Relaxed structures from a DFT study of Mn on Ga's site at the P core of the 30° Shockley partial in GaP (F-43m)

They can include metastable forms and reference structures, such as a clean host or a free molecule. Learned potentials proposed many of the starting structures, and made any amorphous part.

Carriers that the clean core traps (288 Ga and 288 P atoms, charge -2), relaxed in r2SCAN:
576
Lattice="20.6184 -18.908 0.9328 19.5518 18.908 -0.8187 0 0 15.4207" pbc="T T T"
P 12.017 9.044 -0.346
Ga 27.628 9.867 -0.271
P 16.529 5.892 -0.178
Ga 25.443 6.688 -0.195
P 18.743 9.035 -0.156
P 25.418 9.046 -0.197
Ga 14.26 9.822 -0.225
P 14.287 12.189 -0.198
Ga 16.58 3.529 -0.114
Ga 23.286 3.536 -0.093
P 23.226 5.895 -0.145
Ga 18.76 6.673 -0.145
Ga 20.972 9.823 -0.148
P 20.984 12.183 -0.113
Ga 16.53 12.969 -0.124
Ga 23.211 12.978 -0.138
P 23.253 15.337 -0.065
P 16.592 15.33 -0.039
Ga 18.836 16.13 -0.012
P 12.28 -0.409 0.115
Ga 14.485 0.384 0.054
Ga 25.827 -2.747 0.227
Ga 12.422 -2.758 0.267
P 30.426 -3.45 0.387
Ga 10.271 -5.877 0.459
Ga 30.409 -5.838 0.479
P 10.221 -3.524 0.464
P 8.067 -6.7 0.58
Ga 5.931 -2.773 0.698
Ga 32.694 -2.703 0.827
P 6.1 -0.41 0.838
Ga 3.903 0.396 0.917
P 39.625 -0.409 1.072
Ga 37.43 0.396 1.126
P 32.865 -0.356 1.231
P 4.08 2.763 1.157
Ga 6.347 3.535 1.227
P 6.391 5.905 1.319
Ga 33.164 3.604 1.442
P 33.202 5.952 1.476
Ga 8.646 6.657 1.492
P 10.951 2.686 1.62
P 30.951 2.888 1.609
Ga 28.76 6.743 1.61
P 28.743 9.087 1.632
Ga 10.895 9.857 1.556
Ga 13.183 3.504 1.731
P 13.154 5.879 1.656
P 26.561 5.908 1.723
Ga 15.39 6.668 1.735
P 15.385 9.035 1.715
Ga 24.305 9.825 1.741
P 17.72 2.745 1.833
P 24.406 2.75 1.837
Ga 19.942 3.529 1.845
Ga 26.614 3.546 1.775
P 19.884 5.889 1.79
Ga 22.108 6.675 1.783
P 22.083 9.034 1.776
Ga 17.621 9.819 1.769
P 17.641 12.182 1.805
P 24.303 12.179 1.778
Ga 19.875 12.973 1.823
P 28.886 -0.391 1.88
Ga 24.534 0.39 1.933
P 19.929 15.334 1.905
Ga 22.165 16.138 1.886
P 15.639 -0.401 1.988
P 22.325 -0.403 1.967
Ga 11.111 0.338 2.037
Ga 17.844 0.387 1.962
P 18.009 -16.143 2.124
Ga 20.236 -15.348 2.094
P 20.234 -3.545 2.101
Ga 15.754 -2.757 2.115
Ga 22.456 -2.761 2.105
P 20.299 -12.985 2.167
Ga 15.865 -12.18 2.221
Ga 22.533 -12.2 2.178
P 15.869 -9.825 2.242
P 22.552 -9.836 2.203
Ga 24.79 -9.057 2.246
Ga 18.09 -9.043 2.202
P 18.068 -6.686 2.182
P 24.78 -6.692 2.218
Ga 13.603 -5.902 2.248
Ga 20.29 -5.903 2.169
P 13.549 -3.55 2.192
P 26.973 -3.537 2.196
Ga 29.204 -2.71 2.237
Ga 30.938 0.63 2.24
Ga 27.016 -5.9 2.287
P 29.281 -9.865 2.388
Ga 11.412 -9.04 2.35
P 11.389 -6.689 2.363
P 31.534 -6.668 2.441
Ga 6.968 -5.932 2.535
Ga 9.174 -2.752 2.479
P 6.981 -3.592 2.606
Ga 33.786 -5.913 2.652
P 33.838 -3.55 2.737
Ga 36.105 -2.779 2.829
P 2.767 -0.399 2.839
Ga 7.199 0.381 2.809
Ga 0.561 0.398 2.902
P 36.331 -0.42 3.034
P 9.262 -0.531 3.105
Ga 34.141 0.361 3.129
P 7.456 2.735 3.169
P 34.247 2.751 3.326
Ga 32.095 6.734 3.417
Ga 9.746 3.434 3.472
Ga 29.885 3.702 3.547
P 9.766 5.834 3.456
P 29.858 6.025 3.538
P 12.014 9.039 3.51
Ga 12.004 6.654 3.557
Ga 14.255 9.823 3.631
Ga 27.633 9.839 3.583
P 14.355 2.725 3.692
P 27.727 2.76 3.695
Ga 16.578 3.525 3.741
P 16.528 5.887 3.677
P 23.229 5.891 3.708
Ga 18.758 6.671 3.71
Ga 25.446 6.686 3.657
P 18.741 9.032 3.698
P 25.417 9.04 3.657
Ga 20.969 9.82 3.707
P 14.279 12.193 3.659
P 20.979 12.18 3.742
Ga 16.523 12.97 3.734
Ga 23.205 12.975 3.719
Ga 27.801 0.376 3.823
P 21.073 2.744 3.781
Ga 23.286 3.532 3.759
P 16.578 15.332 3.825
P 23.243 15.334 3.797
Ga 18.822 16.132 3.845
P 18.996 -0.401 3.892
P 25.607 -0.404 3.899
Ga 14.535 0.365 3.926
Ga 21.202 0.385 3.881
P 21.337 -16.14 4.013
Ga 23.583 -15.351 4.024
P 16.895 -3.548 4.039
Ga 19.106 -2.759 4.015
P 12.345 -0.421 3.992
Ga 16.904 -15.35 4.067
P 16.963 -12.985 4.132
P 23.645 -12.985 4.106
Ga 19.187 -12.198 4.101
P 19.202 -9.835 4.126
Ga 21.43 -9.051 4.126
P 21.414 -6.69 4.105
Ga 16.948 -5.903 4.107
Ga 23.644 -5.911 4.131
P 23.589 -3.551 4.055
Ga 12.446 -2.773 4.136
Ga 25.817 -2.756 4.089
Ga 25.891 -12.207 4.172
P 25.917 -9.836 4.189
Ga 14.756 -9.044 4.177
P 14.735 -6.693 4.16
P 28.171 -6.669 4.241
P 30.439 -3.446 4.238
P 12.541 -9.831 4.251
Ga 28.162 -9.05 4.29
Ga 10.3 -5.955 4.341
Ga 30.412 -5.835 4.332
P 8.075 -6.725 4.438
P 10.269 -3.622 4.367
Ga 5.916 -2.768 4.561
Ga 32.728 -2.734 4.669
P 6.039 -0.401 4.723
Ga 31.003 0.627 4.721
Ga 3.856 0.399 4.804
P 39.592 -0.405 4.927
Ga 37.388 0.396 4.999
P 4.067 2.765 5.021
P 33.05 -0.413 5.074
Ga 6.334 3.537 5.087
P 6.386 5.905 5.18
Ga 33.184 3.609 5.273
P 33.208 5.955 5.324
Ga 8.642 6.655 5.347
P 30.986 2.872 5.425
Ga 10.892 9.856 5.41
P 10.931 2.65 5.477
P 13.146 5.86 5.51
Ga 28.755 6.739 5.493
P 28.745 9.077 5.5
Ga 13.177 3.48 5.581
Ga 26.605 3.545 5.612
P 19.887 5.889 5.644
P 26.555 5.905 5.579
Ga 15.384 6.658 5.588
Ga 22.109 6.672 5.636
P 15.38 9.026 5.568
P 22.08 9.029 5.63
Ga 17.617 9.812 5.623
Ga 24.302 9.814 5.596
P 24.294 12.166 5.632
P 29.061 -0.341 5.727
P 17.732 2.745 5.684
P 24.399 2.747 5.693
Ga 19.95 3.53 5.699
P 17.636 12.174 5.657
Ga 19.868 12.967 5.678
Ga 22.144 16.134 5.74
P 15.713 -0.412 5.834
P 22.305 -0.407 5.833
Ga 17.898 0.388 5.814
Ga 24.504 0.388 5.811
P 19.915 15.328 5.757
Ga 11.145 0.306 5.92
P 17.997 -16.142 5.982
Ga 20.227 -15.347 5.951
P 20.294 -12.983 6.023
Ga 22.529 -12.197 6.034
P 18.068 -6.687 6.038
Ga 20.289 -5.904 6.024
P 13.593 -3.579 6.037
P 20.232 -3.546 5.957
P 26.994 -3.519 6.049
Ga 15.788 -2.769 5.968
Ga 22.452 -2.763 5.962
Ga 15.87 -12.179 6.073
P 15.871 -9.826 6.097
P 22.552 -9.832 6.059
Ga 24.79 -9.051 6.106
Ga 18.09 -9.044 6.057
P 24.785 -6.684 6.075
Ga 13.627 -5.93 6.101
Ga 27.024 -5.887 6.142
Ga 29.232 -2.678 6.086
P 29.279 -9.867 6.244
Ga 11.432 -9.103 6.205
P 11.433 -6.773 6.212
P 31.529 -6.668 6.298
Ga 6.96 -5.96 6.383
Ga 9.18 -2.903 6.356
Ga 33.78 -5.911 6.516
P 6.956 -3.618 6.463
P 33.824 -3.546 6.613
Ga 36.085 -2.767 6.693
P 2.712 -0.403 6.697
Ga 7.066 0.38 6.713
Ga 0.529 0.402 6.751
P 36.26 -0.401 6.919
P 9.156 -0.615 7.042
Ga 34.053 0.423 7.045
P 7.456 2.72 7.026
P 34.231 2.789 7.193
Ga 9.759 3.433 7.334
P 9.765 5.83 7.309
Ga 32.097 6.707 7.279
Ga 29.891 3.591 7.384
P 29.874 5.947 7.387
Ga 12.005 6.652 7.409
P 12.013 9.037 7.363
Ga 27.626 9.838 7.439
P 14.371 2.73 7.542
P 27.707 2.772 7.542
P 16.532 5.89 7.53
Ga 25.442 6.677 7.515
P 25.415 9.032 7.513
Ga 14.256 9.817 7.484
P 14.282 12.185 7.512
Ga 27.875 0.42 7.619
P 21.075 2.743 7.639
Ga 16.592 3.53 7.591
Ga 23.288 3.533 7.617
P 23.225 5.891 7.565
Ga 18.762 6.672 7.564
P 18.74 9.032 7.554
Ga 20.968 9.817 7.562
P 20.972 12.176 7.598
Ga 16.524 12.966 7.586
Ga 23.196 12.966 7.573
P 23.218 15.323 7.649
P 25.662 -0.393 7.729
Ga 14.613 0.378 7.74
P 16.58 15.327 7.671
Ga 18.82 16.13 7.699
P 12.455 -0.45 7.784
P 18.999 -0.403 7.765
Ga 21.199 0.385 7.751
P 21.329 -16.138 7.869
Ga 16.9 -15.343 7.929
Ga 23.574 -15.344 7.884
P 16.904 -3.552 7.905
P 23.595 -3.544 7.91
Ga 19.112 -2.76 7.876
Ga 25.825 -2.747 7.938
P 16.96 -12.98 7.991
P 23.64 -12.981 7.963
Ga 19.184 -12.194 7.959
Ga 25.89 -12.213 8.035
P 19.201 -9.832 7.983
P 25.916 -9.84 8.047
Ga 14.756 -9.057 8.038
Ga 21.43 -9.048 7.983
P 14.74 -6.704 8.026
P 21.415 -6.687 7.961
Ga 16.953 -5.909 7.969
Ga 23.646 -5.905 7.986
Ga 12.493 -2.81 7.971
P 12.544 -9.858 8.123
Ga 28.159 -9.053 8.146
P 28.168 -6.671 8.097
P 30.425 -3.449 8.098
Ga 10.326 -6.062 8.16
Ga 30.407 -5.837 8.189
P 10.348 -3.754 8.165
P 8.074 -6.733 8.289
Ga 5.88 -2.781 8.414
Ga 32.694 -2.702 8.537
P 5.92 -0.412 8.593
Ga 3.767 0.412 8.662
P 39.596 -0.409 8.779
Ga 37.409 0.397 8.833
P 32.868 -0.355 8.941
P 4.059 2.767 8.878
Ga 6.343 3.511 8.957
P 6.388 5.886 9.04
Ga 33.164 3.603 9.158
P 33.201 5.951 9.198
Ga 8.643 6.648 9.205
P 9.217 -0.621 9.337
P 10.986 2.68 9.324
P 30.951 2.887 9.322
Ga 28.759 6.731 9.322
P 28.747 9.073 9.344
Ga 10.893 9.854 9.265
Ga 13.211 3.515 9.432
P 13.161 5.883 9.362
P 26.559 5.902 9.435
Ga 15.397 6.671 9.443
P 15.384 9.036 9.425
Ga 24.305 9.82 9.449
P 17.73 2.747 9.541
P 24.405 2.748 9.549
Ga 26.613 3.542 9.487
P 19.887 5.89 9.499
Ga 22.11 6.675 9.493
P 22.083 9.033 9.485
Ga 17.62 9.818 9.479
P 17.635 12.18 9.515
P 24.302 12.174 9.482
Ga 19.866 12.969 9.535
P 28.886 -0.39 9.592
Ga 24.534 0.389 9.649
Ga 19.948 3.531 9.554
P 19.909 15.328 9.615
Ga 22.136 16.132 9.599
P 15.691 -0.406 9.702
P 22.324 -0.403 9.687
Ga 11.32 0.345 9.664
Ga 17.882 0.39 9.68
P 18 -16.142 9.835
Ga 20.225 -15.343 9.807
P 20.235 -3.544 9.819
Ga 15.788 -2.764 9.827
Ga 22.457 -2.76 9.82
P 20.292 -12.981 9.879
Ga 15.864 -12.182 9.936
Ga 22.526 -12.196 9.892
P 22.549 -9.833 9.915
Ga 18.089 -9.044 9.916
P 18.069 -6.686 9.901
P 24.778 -6.69 9.931
Ga 20.291 -5.903 9.883
P 13.594 -3.575 9.905
P 26.972 -3.536 9.907
Ga 29.204 -2.709 9.948
P 15.869 -9.827 9.961
Ga 24.787 -9.055 9.962
Ga 13.624 -5.928 9.96
Ga 27.014 -5.899 9.998
Ga 9.215 -2.901 10.035
Ga 30.94 0.629 9.953
P 29.279 -9.872 10.098
Ga 11.432 -9.1 10.071
P 11.43 -6.768 10.085
P 31.532 -6.67 10.151
Ga 6.969 -5.943 10.235
P 6.981 -3.597 10.295
Ga 33.784 -5.914 10.362
P 33.835 -3.55 10.448
Ga 36.101 -2.78 10.542
Ga 7.236 0.33 10.46
P 2.677 -0.407 10.565
Ga 0.499 0.403 10.623
P 36.329 -0.421 10.751
Ga 34.14 0.36 10.845
P 7.513 2.682 10.871
P 34.245 2.75 11.042
Ga 32.096 6.735 11.146
Ga 9.794 3.429 11.192
P 9.777 5.829 11.16
P 12.016 9.042 11.218
Ga 29.886 3.702 11.261
P 29.858 6.025 11.254
Ga 12.012 6.659 11.264
Ga 14.257 9.825 11.341
Ga 27.634 9.843 11.289
P 14.365 2.741 11.4
P 27.727 2.761 11.408
Ga 16.589 3.531 11.449
P 16.533 5.892 11.386
P 23.229 5.892 11.42
Ga 18.762 6.673 11.42
Ga 25.446 6.687 11.368
P 18.743 9.034 11.408
P 25.419 9.042 11.367
Ga 20.971 9.821 11.417
P 14.279 12.195 11.37
Ga 16.523 12.97 11.447
Ga 23.206 12.975 11.424
Ga 27.802 0.377 11.536
P 21.072 2.745 11.494
Ga 23.286 3.533 11.471
P 20.98 12.181 11.45
P 16.577 15.332 11.538
P 23.245 15.332 11.492
P 18.99 -0.399 11.625
P 25.608 -0.404 11.613
Ga 14.538 0.383 11.594
Ga 21.198 0.387 11.603
Ga 18.819 16.131 11.562
P 21.325 -16.138 11.725
Ga 23.572 -15.345 11.743
Ga 19.106 -2.757 11.735
P 12.353 -0.421 11.652
Ga 16.9 -15.349 11.782
P 16.962 -12.985 11.848
P 23.64 -12.981 11.819
Ga 19.185 -12.196 11.816
P 19.201 -9.834 11.841
Ga 21.429 -9.05 11.84
P 21.413 -6.689 11.819
Ga 16.948 -5.9 11.828
Ga 23.644 -5.908 11.843
P 16.895 -3.543 11.768
P 23.589 -3.549 11.77
Ga 12.456 -2.779 11.813
Ga 25.817 -2.755 11.802
Ga 25.891 -12.216 11.889
P 25.917 -9.842 11.9
Ga 14.756 -9.042 11.899
P 14.733 -6.689 11.89
P 30.438 -3.447 11.948
P 12.541 -9.829 11.996
Ga 28.161 -9.053 12.001
P 28.171 -6.671 11.951
Ga 10.303 -5.953 11.997
Ga 30.412 -5.837 12.042
P 10.281 -3.617 11.986
P 8.078 -6.721 12.139
Ga 5.914 -2.759 12.261
Ga 32.728 -2.735 12.381
P 6.029 -0.397 12.386
Ga 31.005 0.626 12.435
Ga 3.847 0.394 12.466
P 39.581 -0.407 12.661
Ga 37.382 0.395 12.723
P 4.077 2.757 12.72
P 33.051 -0.414 12.789
Ga 6.362 3.493 12.794
P 6.397 5.877 12.882
Ga 33.184 3.61 12.99
P 33.209 5.957 13.047
P 30.986 2.872 13.138
Ga 8.647 6.649 13.054
Ga 10.894 9.855 13.12
P 10.978 2.689 13.19
P 13.161 5.887 13.219
Ga 28.755 6.752 13.205
P 28.742 9.095 13.212
P 9.083 -0.549 13.253
Ga 13.198 3.517 13.293
Ga 26.606 3.551 13.323
P 26.557 5.913 13.291
Ga 15.396 6.673 13.299
Ga 22.109 6.675 13.347
P 15.388 9.038 13.279
P 22.083 9.033 13.34
Ga 17.624 9.819 13.334
Ga 24.305 9.823 13.305
P 24.302 12.177 13.337
P 29.062 -0.341 13.438
P 17.723 2.747 13.399
P 24.399 2.75 13.405
Ga 19.944 3.529 13.411
P 19.886 5.889 13.355
P 17.644 12.181 13.368
Ga 19.877 12.972 13.388
Ga 22.167 16.136 13.447
P 22.303 -0.405 13.55
Ga 17.846 0.389 13.533
Ga 24.503 0.391 13.525
P 19.932 15.332 13.466
P 15.636 -0.396 13.56
Ga 11.167 0.335 13.556
P 17.996 -16.143 13.695
Ga 20.225 -15.347 13.665
P 20.294 -12.983 13.735
Ga 22.528 -12.197 13.748
Ga 20.288 -5.903 13.739
P 20.23 -3.545 13.675
Ga 15.758 -2.754 13.684
Ga 22.451 -2.762 13.677
Ga 15.87 -12.177 13.789
P 15.87 -9.822 13.815
P 22.553 -9.832 13.77
Ga 24.791 -9.05 13.814
Ga 18.09 -9.042 13.772
P 18.067 -6.685 13.755
P 24.787 -6.684 13.784
Ga 13.604 -5.899 13.817
P 13.554 -3.545 13.761
P 26.995 -3.52 13.759
Ga 29.233 -2.678 13.797
Ga 11.413 -9.038 13.929
P 11.391 -6.687 13.941
Ga 27.026 -5.888 13.852
Ga 9.168 -2.755 13.918
P 29.281 -9.872 13.951
P 31.53 -6.669 14.008
Ga 6.966 -5.934 14.085
P 6.979 -3.597 14.149
Ga 33.781 -5.911 14.227
P 33.825 -3.547 14.326
Ga 7.265 0.36 14.347
Ga 36.088 -2.768 14.408
P 2.761 -0.403 14.404
Ga 0.566 0.398 14.467
P 36.262 -0.404 14.642
P 7.491 2.716 14.743
Ga 34.054 0.42 14.761
P 34.234 2.785 14.905
Ga 9.773 3.448 15.041
P 9.773 5.843 15.018
Ga 32.09 6.731 14.99
Ga 29.891 3.598 15.094
P 29.873 5.956 15.097
Ga 12.011 6.661 15.121
Ga 27.877 0.423 15.329
P 14.353 2.742 15.259
P 27.708 2.776 15.252
P 25.665 -0.392 15.438
P 21.071 2.745 15.351
P 18.973 -0.4 15.473
Ga 21.181 0.386 15.459
P 21.341 -16.14 15.575
Ga 23.588 -15.351 15.586
Ga 16.903 -15.345 15.641
P 16.882 -3.543 15.616
P 23.597 -3.544 15.62
Ga 19.096 -2.758 15.587
P 16.963 -12.982 15.702
P 23.648 -12.986 15.67
Ga 19.187 -12.196 15.671
Ga 25.896 -12.216 15.731
P 19.204 -9.833 15.694
Ga 14.749 -9.04 15.749
Ga 21.432 -9.049 15.694
P 14.723 -6.685 15.736
P 21.418 -6.688 15.671
Ga 16.94 -5.9 15.678
Ga 23.649 -5.905 15.695
P 12.531 -9.824 15.834
P 25.919 -9.842 15.75
P 28.169 -6.672 15.806
Ga 28.162 -9.054 15.854
